Relaxed crystal structures

ZrSnSe4 (Cmc21), relaxed in r2SCAN+rVV10:
{"group": "Cmc2_1", "cell": {"a": 3.811, "b": 15.376, "c": 10.879}, "sites": [["Zr", "4a", 0, 0.1478, 0], ["Sn", "4a", 0, 0.2818, 0.2003], ["Se", "4a", 0, 0.1058, 0.7437], ["Se", "4a", 0, 0.2304, 0.4332], ["Se", "4a", 0, 0.4048, 0.6704], ["Se", "4a", 0, 0.4818, 0.4832]]}

TiSiSe4 (C2/m), relaxed in r2SCAN+rVV10:
{"group": "C2/m", "cell": {"a": 11.749, "b": 7.487, "c": 6.609, "beta": 90.14}, "sites": [["Ti", "4g", 0, 0.252, 0], ["Si", "4i", 0.2959, 0, 0.1595], ["Se", "8j", 0.1293, 0.254, 0.6987], ["Se", "4i", 0.1005, 0, 0.2086], ["Se", "4i", 0.131, 0.5, 0.1598]]}

TiSiSe4 (Cmcm), relaxed in r2SCAN+rVV10:
{"group": "Cmcm", "cell": {"a": 6.928, "b": 10.55, "c": 7.476}, "sites": [["Ti", "4a", 0, 0, 0], ["Si", "4c", 0, 0.3431, 0.25], ["Se", "8f", 0, 0.2384, -0.0098], ["Se", "8g", 0.2418, 0.5011, 0.25]]}

TiSiS4 (C2/m), relaxed in r2SCAN+rVV10:
{"group": "C2/m", "cell": {"a": 11.124, "b": 7.197, "c": 6.286, "beta": 90.43}, "sites": [["Ti", "4g", 0, 0.2518, 0], ["Si", "4i", 0.2965, 0, 0.1639], ["S", "8j", 0.1294, 0.2592, 0.7013], ["S", "4i", 0.1035, 0, 0.202], ["S", "4i", 0.1318, 0.5, 0.1509]]}
